Relaxed point defects in Al3SbTe3 (Pmn21)

Each is one defect in a periodic cell, named by the atoms that it adds and removes. Nearby atoms may have rearranged, and its site needn't be the most stable one. Unless it was free, the lattice is the bulk crystal's, which may come from another functional.

One interstitial Sb atom (Al24Sb9Te24, charge -1), loosely relaxed in r2SCAN+rVV10:
57
Lattice="8.4423 7.3197 -6.9828 8.4423 -7.3197 -6.9828 -8.4423 7.3197 -6.9828" pbc="T T T"
Te 7.166 6.487 -18.795
Al 5.879 4.766 -17.402
Al 11.016 4.787 -17.402
Te 4.268 8.528 -15.004
Te 4.206 1.187 -14.907
Te 12.737 1.178 -14.897
Te 2.051 12.199 -14.852
Sb 8.471 0.975 -14.76
Te 2.033 4.928 -14.778
Te 6.448 4.896 -14.83
Te 10.509 4.893 -14.816
Al 6.402 2.382 -13.981
Al 10.542 2.383 -13.979
Al 2.084 9.701 -14.021
Al 2.075 2.434 -13.88
Al 4.258 6.083 -13.882
Sb 1.501 -0.691 -11.833
Te 8.468 -1.229 -11.497
Te 8.49 6.066 -11.463
Te 0.031 6.294 -11.476
Te -2.23 9.648 -11.354
Te 10.69 2.346 -11.321
Te 6.262 2.353 -11.322
Te -2.076 2.585 -11.256
Te 2.252 2.718 -11.252
Sb 4.381 6.498 -11.288
Te 2.285 9.647 -11.347
Sb 12.391 -0.952 -11.196
Sb 4.564 -0.93 -11.179
Al 6.282 4.87 -10.552
Al 10.487 -2.508 -10.454
Al 10.68 4.853 -10.525
Al -2.13 5.075 -10.491
Al 2.243 5.191 -10.497
Al 6.455 -2.497 -10.433
Al 0.136 1.204 -10.427
Al 8.475 1.224 -10.385
Al 0.028 8.704 -10.366
Te 4.226 1.197 -8.011
Te 6.414 4.884 -7.895
Sb 8.481 -6.289 -7.808
Te 6.48 -2.389 -7.776
Sb 0.022 0.907 -7.805
Sb 8.465 0.927 -7.776
Te -2.014 4.983 -7.824
Te 2.03 4.985 -7.835
Al -1.983 2.441 -7.076
Al 2.031 2.43 -7.085
Al 6.41 2.39 -7.049
Al 6.443 -4.89 -6.922
Al 4.249 -1.247 -6.879
Al 4.247 6.04 -6.813
Al -4.242 6.071 -6.784
Te -2.163 2.374 -4.376
Te 2.22 2.354 -4.388
Sb 4.189 -0.897 -4.278
Al 0.028 1.228 -3.439

One interstitial Sb atom (Al24Sb9Te24, charge -3), loosely relaxed in r2SCAN+rVV10:
57
Lattice="8.4423 7.3197 -6.9828 8.4423 -7.3197 -6.9828 -8.4423 7.3197 -6.9828" pbc="T T T"
Te 8.444 6.232 -18.475
Te 5.659 9.237 -18.281
Al 6.207 5.124 -17.526
Al 10.677 5.122 -17.524
Te 4.268 1.194 -15.028
Te 12.617 1.194 -15.029
Te 4.174 8.526 -14.938
Te 2.013 4.81 -14.804
Te 6.385 4.992 -14.833
Te 10.5 4.993 -14.831
Te 2.067 12.293 -14.827
Sb 8.442 1.104 -14.727
Al 6.362 2.468 -13.975
Al 10.524 2.467 -13.977
Al 2.031 9.79 -13.967
Al 4.157 6.051 -13.876
Al 2.075 2.283 -13.814
Sb -0.011 3.562 -11.81
Te 8.443 6.012 -11.486
Te 8.442 -1.235 -11.427
Sb 4.425 -0.964 -11.305
Sb 12.456 -0.964 -11.307
Te 2.783 1.929 -11.3
Te 6.249 2.376 -11.305
Te 10.638 2.375 -11.307
Sb 4.128 6.326 -11.272
Te 0.004 6.746 -11.34
Te -2.273 9.941 -11.306
Te 2.275 9.938 -11.303
Al -2.04 4.81 -10.686
Al 2.051 4.777 -10.695
Al 6.311 -2.569 -10.502
Al 10.571 -2.569 -10.5
Al 6.204 4.9 -10.53
Al 10.681 4.898 -10.528
Al 8.444 1.272 -10.365
Al 0 1.386 -10.45
Al -0.001 9.03 -10.294
Te 4.268 1.205 -7.954
Te -1.966 4.887 -7.931
Te 1.968 4.881 -7.936
Sb 8.444 -6.393 -7.786
Te 6.428 -2.516 -7.824
Sb -0.001 0.925 -7.841
Te 6.373 4.977 -7.847
Sb 8.442 0.973 -7.73
Al -2.023 2.394 -7.074
Al 2.023 2.392 -7.071
Al 6.412 2.473 -6.988
Al 4.288 -1.271 -6.894
Al -4.107 6.069 -6.942
Al 4.103 6.07 -6.944
Al 6.371 -5.04 -6.825
Te -2.176 2.247 -4.392
Te 2.178 2.247 -4.39
Sb 4.311 -0.991 -4.291
Al 0.001 1.124 -3.412

One interstitial Sb atom (Al24Sb9Te24, charge +2, atomic moments summing to 0.5 μB), loosely relaxed in r2SCAN+rVV10:
57
Lattice="8.4423 7.3197 -6.9828 8.4423 -7.3197 -6.9828 -8.4423 7.3197 -6.9828" pbc="T T T"
Te 8.44 6.123 -18.441
Al 6.165 4.951 -17.664
Al 10.716 4.951 -17.667
Te 4.212 1.185 -14.99
Te 12.673 1.184 -14.989
Te 5.662 4.778 -15.015
Te 11.225 4.777 -15.019
Te 4.173 8.589 -15.009
Sb 8.442 1.216 -14.812
Te 1.799 4.967 -14.815
Te 2.012 12.335 -14.846
Sb 8.444 5.535 -14.632
Al 2.002 9.828 -14.057
Al 2.054 2.449 -14.003
Al 6.304 2.421 -13.949
Al 10.581 2.421 -13.95
Al 3.867 6.25 -13.772
Te 8.441 -1.141 -11.53
Te 0 6.179 -11.454
Te 8.442 6.23 -11.376
Te -2.23 9.745 -11.4
Te 2.23 9.745 -11.401
Sb 4.283 -0.852 -11.323
Sb 12.6 -0.851 -11.323
Te -2.238 2.431 -11.327
Te 2.238 2.43 -11.328
Te 6.221 2.454 -11.312
Te 10.662 2.453 -11.312
Sb 4.165 6.448 -11.187
Al 6.29 -2.336 -10.496
Al 10.592 -2.335 -10.497
Al 0 1.298 -10.534
Al -2.143 4.94 -10.473
Al 2.143 4.938 -10.473
Al 6.23 4.97 -10.526
Al 10.654 4.968 -10.526
Al 0 8.683 -10.451
Al 8.441 1.301 -10.41
Te 4.269 1.27 -8.026
Sb 0.001 1.089 -7.865
Te 6.43 5.015 -7.864
Te 6.644 -2.352 -7.831
Sb 8.442 0.997 -7.8
Te -1.932 4.903 -7.806
Te 1.931 4.904 -7.807
Sb 8.442 -6.345 -7.715
Al 6.441 2.508 -7.074
Al 6.388 -4.87 -7.019
Al -2.145 2.4 -6.931
Al 2.146 2.402 -6.931
Al -4.174 6.054 -6.927
Al 4.174 6.053 -6.927
Al 4.574 -1.07 -6.79
Te -2.232 2.432 -4.284
Te 2.232 2.433 -4.285
Sb 4.276 -0.872 -4.204
Al 0.001 1.379 -3.318

One interstitial Sb atom (Al24Sb9Te24, charge -2, atomic moments summing to 0.5 μB), relaxed in r2SCAN+rVV10:
57
Lattice="8.4423 7.3197 -6.9828 8.4423 -7.3197 -6.9828 -8.4423 7.3197 -6.9828" pbc="T T T"
Te 8.445 6.174 -18.473
Te 5.625 9.357 -18.312
Al 6.222 5.053 -17.511
Al 10.667 5.051 -17.512
Te 4.278 1.189 -15.041
Te 12.602 1.184 -15.048
Te 4.188 8.525 -14.942
Te 2.011 4.833 -14.802
Te 6.393 4.978 -14.831
Te 10.493 4.977 -14.832
Te 2.052 12.287 -14.834
Sb 8.44 1.077 -14.73
Al 6.37 2.458 -13.979
Al 10.513 2.456 -13.981
Al 2.036 9.782 -13.982
Al 2.092 2.296 -13.865
Al 4.169 6.052 -13.871
Sb -0.022 3.412 -11.8
Te 8.443 6.056 -11.488
Te 8.441 -1.214 -11.44
Te 0.004 6.643 -11.35
Sb 4.351 -0.948 -11.31
Sb 12.536 -0.95 -11.313
Te 2.819 2.057 -11.326
Te 6.258 2.392 -11.31
Te 10.63 2.39 -11.312
Sb 4.132 6.319 -11.268
Te -2.272 9.878 -11.316
Te 2.278 9.877 -11.316
Al 2.038 4.797 -10.656
Al -2.035 4.822 -10.65
Al 6.301 -2.497 -10.492
Al 10.58 -2.493 -10.49
Al 6.221 4.914 -10.528
Al 10.663 4.911 -10.528
Al 0.015 1.291 -10.392
Al 8.443 1.287 -10.362
Al 0.003 8.962 -10.309
Te 4.256 1.206 -7.959
Te -1.967 4.894 -7.918
Te 1.966 4.886 -7.921
Te 6.391 4.972 -7.85
Sb 8.443 -6.391 -7.786
Te 6.43 -2.491 -7.823
Sb 0 0.908 -7.784
Sb 8.442 0.971 -7.735
Al -2.027 2.403 -7.059
Al 2.028 2.4 -7.054
Al 6.408 2.465 -7.001
Al -4.132 6.065 -6.953
Al 4.128 6.063 -6.956
Al 6.346 -5.03 -6.884
Al 4.275 -1.269 -6.891
Te -2.185 2.317 -4.377
Te 2.19 2.32 -4.374
Sb 4.305 -0.998 -4.287
Al 0.003 1.182 -3.409

One interstitial Al atom (Al25Sb8Te24, charge +3), loosely relaxed in r2SCAN+rVV10:
57
Lattice="8.4423 7.3197 -6.9828 8.4423 -7.3197 -6.9828 -8.4423 7.3197 -6.9828" pbc="T T T"
Te 8.479 6.126 -18.307
Al 6.176 4.831 -17.462
Al 10.78 4.841 -17.465
Te 4.274 1.232 -14.99
Te 12.683 1.235 -14.99
Te 4.257 8.56 -14.973
Te 2.184 12.188 -14.857
Te 2.037 4.97 -14.792
Te 6.473 4.956 -14.827
Te 10.493 4.96 -14.827
Sb 8.482 0.934 -14.705
Al 6.464 2.438 -13.997
Al 10.495 2.443 -13.996
Al 0.04 13.48 -13.976
Al 2.228 2.5 -13.918
Al 4.263 6.096 -13.874
Al 2.07 9.625 -13.927
Te 8.479 -1.195 -11.487
Te 0.042 6.117 -11.472
Te 8.481 6.136 -11.487
Te -2.227 2.409 -11.278
Te 2.297 2.402 -11.279
Te 6.259 2.384 -11.327
Te 10.699 2.384 -11.326
Sb 4.263 6.415 -11.257
Te -2.173 9.662 -11.293
Te 2.25 9.668 -11.291
Sb 4.274 -0.898 -11.201
Sb 12.687 -0.902 -11.199
Al 6.296 4.914 -10.638
Al 10.667 4.912 -10.639
Al 6.326 -2.39 -10.488
Al 10.632 -2.389 -10.488
Al 2.226 4.946 -10.492
Al -2.147 4.953 -10.494
Al 8.479 1.265 -10.4
Al 0.033 1.437 -10.352
Al 0.04 8.548 -10.326
Te 4.268 1.241 -7.992
Sb 8.483 -6.026 -7.858
Te 6.335 4.872 -7.872
Te 6.486 -2.356 -7.809
Sb 8.481 0.92 -7.786
Sb 0.038 0.99 -7.771
Te -1.977 4.96 -7.825
Te 2.053 4.957 -7.823
Al -2.015 2.448 -7.004
Al 2.096 2.444 -7.008
Al 6.291 -4.825 -6.937
Al 4.262 -1.221 -6.893
Al 6.453 2.311 -6.946
Al -4.09 6.166 -6.817
Al 4.166 6.169 -6.816
Sb 4.255 -0.903 -4.275
Te -2.203 2.41 -4.335
Te 2.284 2.412 -4.337
Al 0.041 1.296 -3.551

Te in place of one Al atom (Al23Sb8Te25, charge +1), relaxed in r2SCAN+rVV10:
56
Lattice="8.4423 7.3197 -6.9828 8.4423 -7.3197 -6.9828 -8.4423 7.3197 -6.9828" pbc="T T T"
Te 8.442 6.122 -18.479
Al 10.618 4.924 -17.502
Al 6.339 4.833 -17.444
Te 4.222 1.221 -15.012
Te 4.222 9.02 -15.018
Te 12.665 1.149 -14.946
Te 1.951 12.378 -14.861
Sb 8.467 0.9 -14.784
Te 1.614 4.736 -14.813
Te 6.836 4.737 -14.815
Te 10.477 4.929 -14.836
Te 4.222 6.162 -14.099
Al 2.037 2.307 -13.972
Al 6.411 2.309 -13.974
Al 10.485 2.403 -14.02
Al 1.956 9.89 -13.961
Te 8.445 -1.196 -11.496
Te 0.001 6.103 -11.515
Te 8.442 6.104 -11.515
Te -2.207 2.371 -11.353
Te 10.654 2.371 -11.353
Te -2.219 9.67 -11.356
Sb 4.222 -0.964 -11.303
Te 2.235 2.361 -11.311
Te 6.211 2.36 -11.313
Te 2.197 9.722 -11.32
Sb 4.222 6.428 -11.243
Sb 12.664 -1.032 -11.097
Al 10.549 -2.487 -10.461
Al 6.27 -2.395 -10.521
Al -2.179 4.894 -10.542
Al 2.145 4.887 -10.525
Al 6.299 4.887 -10.526
Al 10.623 4.894 -10.542
Al -0.004 1.26 -10.386
Al 8.451 1.261 -10.385
Al -0.013 8.561 -10.416
Te 4.223 1.204 -8.017
Te 6.41 -2.393 -7.855
Te -1.95 5.058 -7.877
Sb 8.423 -6.418 -7.802
Sb -0.031 0.966 -7.771
Sb 8.476 0.968 -7.769
Te 2.042 4.922 -7.846
Te 6.402 4.925 -7.848
Al 6.403 -4.918 -7.037
Al 2.05 2.393 -7.038
Al 6.396 2.396 -7.038
Al -1.952 2.57 -6.98
Al 4.223 -1.238 -6.903
Al -4.221 6.077 -6.934
Al 4.222 6.041 -6.774
Te 2.223 2.349 -4.373
Sb 4.222 -0.956 -4.289
Te -2.195 2.402 -4.338
Al 0.016 1.241 -3.434

Al in place of one Te atom (Al25Sb8Te23, charge +1), relaxed in r2SCAN+rVV10:
56
Lattice="8.4423 7.3197 -6.9828 8.4423 -7.3197 -6.9828 -8.4423 7.3197 -6.9828" pbc="T T T"
Te 8.444 6.124 -18.46
Al 6.277 4.905 -17.473
Al 10.625 4.886 -17.539
Te 4.283 1.199 -14.996
Te 4.336 8.437 -14.98
Te 10.429 4.927 -14.856
Te 6.528 4.841 -14.8
Te 2.022 4.926 -14.762
Te 2.174 12.206 -14.842
Al 6.47 2.279 -13.983
Al 2.076 2.408 -13.966
Al 10.627 2.408 -14.033
Al 2.145 9.684 -14.043
Al 4.277 5.966 -13.832
Te -0.162 6.183 -11.75
Te 8.48 -1.252 -11.481
Te 10.701 2.386 -11.365
Te 8.358 6.097 -11.446
Te 2.253 9.681 -11.367
Sb 4.234 -0.941 -11.266
Te 6.264 2.336 -11.341
Te -2.191 2.357 -11.338
Te 2.238 2.485 -11.308
Te -2.194 9.725 -11.348
Sb 12.646 -0.959 -11.206
Sb 4.117 6.316 -11.238
Al -2.203 4.908 -10.618
Al 6.26 -2.434 -10.529
Al 6.161 4.878 -10.48
Al 10.571 4.902 -10.546
Al 1.882 5.015 -10.483
Al 0.012 8.541 -10.538
Al 10.645 -2.439 -10.414
Al 0.065 1.278 -10.435
Al 8.498 1.253 -10.444
Te 4.2 1.343 -7.967
Al 1.229 5.408 -7.999
Te 4.215 8.362 -7.976
Te 6.35 -2.457 -7.869
Te -1.804 4.878 -7.916
Sb 0.185 8.196 -7.894
Sb 8.502 -6.411 -7.76
Sb 8.496 0.978 -7.837
Sb 0.246 1.212 -7.787
Te 6.19 4.941 -7.807
Al 6.405 -5.003 -7.027
Al -1.979 2.337 -6.979
Al 6.449 2.429 -7.045
Al 4.182 -1.196 -6.924
Al 2.162 2.838 -6.912
Al -4.087 6.092 -6.893
Al 3.842 5.841 -6.781
Sb 4.166 -0.951 -4.298
Te -2.219 2.354 -4.326
Te 2.246 2.382 -4.283
Al 0.01 1.249 -3.385

Al in place of one Te atom (Al25Sb8Te23, charge +3), relaxed in r2SCAN+rVV10:
56
Lattice="8.4423 7.3197 -6.9828 8.4423 -7.3197 -6.9828 -8.4423 7.3197 -6.9828" pbc="T T T"
Te 8.446 6.101 -18.502
Al 6.306 4.876 -17.491
Al 10.612 4.898 -17.505
Te 12.668 1.143 -14.983
Te 4.325 1.153 -15.027
Te 4.266 8.509 -15.03
Sb 8.595 0.972 -14.799
Te 6.608 4.874 -14.823
Te 10.448 4.954 -14.825
Te 2.131 12.226 -14.815
Te 2.151 4.875 -14.682
Al 2.132 2.283 -14.003
Al 6.43 2.339 -13.952
Al 10.629 2.463 -13.975
Al 2.08 9.706 -14.007
Al 4.409 6.073 -13.89
Al 2.125 4.89 -11.555
Te -0.147 6.152 -11.57
Te 8.418 6.084 -11.458
Te 8.476 -1.256 -11.382
Te -2.196 2.334 -11.345
Te 2.283 2.312 -11.324
Te 6.231 2.351 -11.312
Te 10.73 2.386 -11.323
Sb 4.209 6.407 -11.277
Te -2.17 9.682 -11.314
Te 2.291 9.692 -11.338
Sb 12.64 -0.97 -11.184
Sb 4.234 -0.939 -11.222
Al -2.218 4.845 -10.556
Al 6.172 -2.52 -10.503
Al 6.225 4.891 -10.502
Al 10.62 4.914 -10.513
Al 0.075 8.567 -10.475
Al 10.661 -2.476 -10.386
Al 0.016 1.222 -10.424
Al 8.493 1.367 -10.397
Te 6.397 -2.41 -7.862
Te 4.13 1.381 -7.93
Sb 8.48 -6.422 -7.764
Sb 8.451 0.961 -7.809
Sb 0.131 1.061 -7.78
Te -1.863 4.865 -7.842
Te 6.194 4.949 -7.82
Al 6.439 -4.942 -7.028
Al -2.027 2.309 -6.989
Al 6.397 2.422 -7.017
Al 0.826 5.645 -7.047
Al 4.199 -1.176 -6.906
Al 1.97 2.745 -6.944
Al -4.136 6.085 -6.843
Al 3.981 6.052 -6.815
Sb 4.219 -0.942 -4.271
Te -2.2 2.305 -4.335
Te 2.244 2.383 -4.306
Al 0.029 1.222 -3.383

Al in place of one Te atom (Al25Sb8Te23, charge -1), loosely relaxed in r2SCAN+rVV10:
56
Lattice="8.4423 7.3197 -6.9828 8.4423 -7.3197 -6.9828 -8.4423 7.3197 -6.9828" pbc="T T T"
Te 8.487 6.119 -18.462
Al 6.321 4.91 -17.481
Al 10.644 4.887 -17.499
Te 4.264 1.164 -14.969
Te 12.783 1.321 -14.955
Te 4.199 8.497 -14.967
Te 6.493 4.812 -14.812
Te 2.046 4.9 -14.818
Te 10.447 4.945 -14.83
Te 2.046 12.244 -14.828
Al 6.488 2.269 -14.003
Al 2.08 2.396 -13.957
Al 10.578 2.427 -14.038
Al 2.034 9.727 -14.005
Al 4.272 5.999 -13.88
Te -0.097 6.154 -11.629
Te 8.529 -1.251 -11.48
Te 10.683 2.389 -11.356
Te 8.379 6.09 -11.42
Sb 4.244 -0.964 -11.268
Te 6.267 2.325 -11.342
Te -2.176 2.384 -11.321
Te 2.211 2.467 -11.306
Sb 4.186 6.316 -11.294
Te -2.207 9.723 -11.333
Te 2.213 9.683 -11.338
Sb 12.717 -0.943 -11.172
Al 10.714 -2.493 -10.495
Al 6.306 -2.416 -10.534
Al -2.184 4.903 -10.535
Al 6.187 4.863 -10.473
Al 10.59 4.902 -10.525
Al 8.489 1.235 -10.416
Al 0.047 1.269 -10.35
Al 2.017 5.021 -10.417
Al -0.011 8.541 -10.448
Te 6.447 -2.279 -7.869
Te 4.073 1.318 -7.929
Te -1.956 4.882 -7.862
Al 1.991 5.099 -7.865
Sb 8.402 1.014 -7.801
Te 6.262 4.96 -7.81
Sb 0.17 8.142 -7.828
Sb 8.444 -6.345 -7.722
Sb -0.021 0.883 -7.741
Al 6.47 -4.786 -6.994
Al -2.056 2.351 -7.029
Al 6.312 2.442 -7.048
Al 1.803 2.674 -6.967
Al 4.198 -1.174 -6.929
Al -4.172 6.034 -6.896
Al 4.02 6.209 -6.825
Sb 4.201 -0.979 -4.297
Te 2.186 2.306 -4.311
Te -2.218 2.383 -4.341
Al -0.021 1.246 -3.352

Al in place of one Te atom (Al25Sb8Te23, charge +2, atomic moments summing to 0.4 μB), relaxed in r2SCAN+rVV10:
56
Lattice="8.4423 7.3197 -6.9828 8.4423 -7.3197 -6.9828 -8.4423 7.3197 -6.9828" pbc="T T T"
Te 8.472 6.09 -18.506
Al 6.337 4.87 -17.481
Al 10.636 4.889 -17.506
Te 4.336 1.133 -15.021
Te 12.736 1.245 -14.97
Te 4.228 8.513 -15.022
Sb 8.63 0.895 -14.796
Te 6.6 4.833 -14.809
Te 10.45 4.962 -14.833
Te 2.088 12.234 -14.824
Te 2.16 4.855 -14.678
Al 2.153 2.264 -13.987
Al 6.466 2.292 -13.957
Al 10.626 2.466 -14.006
Al 2.051 9.719 -14.006
Al 4.411 6.069 -13.893
Al 2.109 4.89 -11.58
Te -0.17 6.143 -11.577
Te 8.548 -1.258 -11.411
Te -2.184 2.337 -11.352
Te 8.387 6.072 -11.421
Sb 4.248 -0.955 -11.259
Te 2.284 2.312 -11.306
Te 6.245 2.33 -11.312
Te 10.739 2.388 -11.345
Sb 4.206 6.392 -11.28
Te -2.168 9.682 -11.312
Te 2.278 9.682 -11.341
Sb 12.686 -0.979 -11.144
Al 6.221 -2.496 -10.534
Al -2.239 4.833 -10.52
Al 6.198 4.866 -10.457
Al 10.61 4.909 -10.519
Al 0.067 8.55 -10.463
Al 10.708 -2.508 -10.397
Al 0.012 1.208 -10.398
Al 8.515 1.351 -10.407
Te 6.417 -2.334 -7.887
Te 4.057 1.395 -7.914
Sb 0.06 0.97 -7.765
Sb 8.41 1.009 -7.812
Te -1.885 4.867 -7.847
Te 6.112 4.979 -7.789
Sb 8.471 -6.398 -7.743
Al 6.475 -4.854 -7.025
Al -2.05 2.324 -7.021
Al 6.326 2.45 -7.029
Al 1.813 2.783 -6.965
Al 1.188 5.592 -7.008
Al 4.192 -1.145 -6.923
Al -4.139 6.033 -6.881
Al 3.886 6.184 -6.795
Te -2.196 2.323 -4.351
Sb 4.213 -0.956 -4.282
Te 2.22 2.35 -4.325
Al 0.017 1.224 -3.366

Te in place of one Sb atom (Al60Sb19Te61, charge +1), relaxed in r2SCAN+rVV10:
140
Lattice="-16.8847 0 0 -8.4423 -7.3197 13.9656 -8.4423 14.6395 6.9828" pbc="T T T"
Te -16.886 -1.234 2.522
Te -8.443 -1.224 2.475
Te -19.13 2.379 2.649
Te -14.649 2.379 2.648
Te -10.666 2.377 2.63
Te -6.233 2.379 2.626
Sb -12.656 -0.968 2.689
Sb -4.232 -0.968 2.69
Al -16.889 1.259 3.438
Al -19.061 4.916 3.441
Al -14.711 4.917 3.438
Al -10.614 4.895 3.449
Al -6.274 4.897 3.446
Al -8.447 1.25 3.556
Te -21.102 1.184 5.962
Te -12.665 1.184 5.962
Te -21.102 8.525 5.97
Te -12.665 8.525 5.969
Te -18.885 -2.38 6.123
Te -14.874 -2.383 6.121
Te -10.432 -2.387 6.123
Te -6.442 -2.39 6.123
Te -16.886 1.137 6.122
Te -18.867 4.947 6.126
Te -14.899 4.947 6.122
Te -10.448 4.935 6.122
Te -6.435 4.935 6.121
Te -23.319 12.249 6.131
Te -18.88 12.253 6.12
Te -14.881 12.251 6.122
Te -10.443 12.251 6.13
Sb -8.443 0.951 6.176
Sb -16.886 8.285 6.174
Sb -8.444 8.267 6.185
Al -10.477 2.422 6.947
Al -6.407 2.421 6.944
Al -23.286 9.728 6.941
Al -18.929 9.737 6.946
Al -14.841 9.734 6.944
Al -10.484 9.73 6.943
Al -19.036 2.473 6.979
Al -14.733 2.471 6.975
Al -21.11 -1.297 7.075
Al -12.651 -1.297 7.074
Al -21.112 6.065 7.067
Al -12.656 6.065 7.068
Al -21.098 13.369 7.055
Al -12.665 13.369 7.055
Te -16.886 -1.224 9.451
Te -8.444 -1.225 9.458
Te -16.887 6.102 9.464
Te -8.444 6.101 9.459
Te -19.108 -4.951 9.619
Te -14.663 -4.951 9.617
Te -10.664 -4.951 9.625
Te -6.222 -4.95 9.622
Te -23.117 2.373 9.612
Te -19.102 2.365 9.623
Te -14.68 2.364 9.618
Te -10.668 2.374 9.615
Te -23.11 9.686 9.613
Te -19.109 9.69 9.617
Te -14.665 9.689 9.615
Te -10.663 9.687 9.617
Sb -21.111 -0.968 9.683
Sb -12.658 -0.969 9.682
Sb -21.108 6.349 9.682
Sb -12.664 6.35 9.682
Al -23.155 -2.431 10.437
Al -19.069 -2.433 10.433
Al -14.7 -2.432 10.43
Al -10.614 -2.432 10.439
Al -23.156 4.894 10.436
Al -19.059 4.906 10.445
Al -14.711 4.905 10.441
Al -10.615 4.894 10.438
Al -23.117 12.198 10.438
Al -19.057 12.209 10.434
Al -14.711 12.208 10.432
Al -10.653 12.199 10.441
Al -8.448 1.246 10.546
Al -16.889 1.22 10.565
Al -25.328 8.57 10.554
Al -16.886 8.58 10.556
Te -21.1 -6.112 12.962
Te -12.659 -6.111 12.963
Te -21.103 1.211 12.957
Te -12.664 1.211 12.958
Te -21.106 8.534 12.958
Te -12.657 8.533 12.956
Te -23.327 -2.385 13.113
Te -18.883 -2.38 13.103
Te -14.885 -2.381 13.101
Te -10.44 -2.382 13.114
Te -27.325 4.938 13.107
Te -23.327 4.936 13.107
Te -18.887 4.934 13.112
Te -14.88 4.932 13.109
Sb -16.883 -6.364 13.165
Sb -8.442 -6.369 13.177
Sb -25.33 0.96 13.163
Sb -16.887 0.96 13.178
Sb -25.327 8.271 13.17
Sb -16.884 8.273 13.171
Al -23.279 -4.908 13.915
Al -18.921 -4.901 13.922
Al -14.844 -4.902 13.918
Al -10.485 -4.905 13.917
Al -27.369 2.419 13.925
Al -23.286 2.417 13.921
Al -18.933 2.418 13.937
Al -14.837 2.415 13.934
Al -27.363 9.73 13.933
Al -23.288 9.729 13.932
Al -18.926 9.731 13.934
Al -14.84 9.728 13.931
Al -21.104 -1.263 14.034
Al -12.664 -1.263 14.034
Al -21.11 6.057 14.044
Al -12.658 6.057 14.044
Te -25.33 -1.203 16.44
Te -16.889 -1.209 16.447
Te -25.326 6.103 16.441
Te -16.883 6.102 16.452
Te -27.557 2.378 16.595
Te -23.107 2.377 16.59
Te -19.112 2.377 16.607
Te -14.668 2.376 16.603
Sb -21.1 -0.965 16.654
Sb -12.672 -0.966 16.654
Sb -29.548 6.352 16.661
Sb -21.107 6.352 16.662
Al -27.501 4.897 17.413
Al -23.15 4.896 17.414
Al -19.061 4.899 17.421
Al -14.706 4.897 17.421
Al -25.33 1.278 17.526
Al -16.889 1.262 17.537
Al -25.327 8.571 17.532
Al -16.884 8.571 17.537
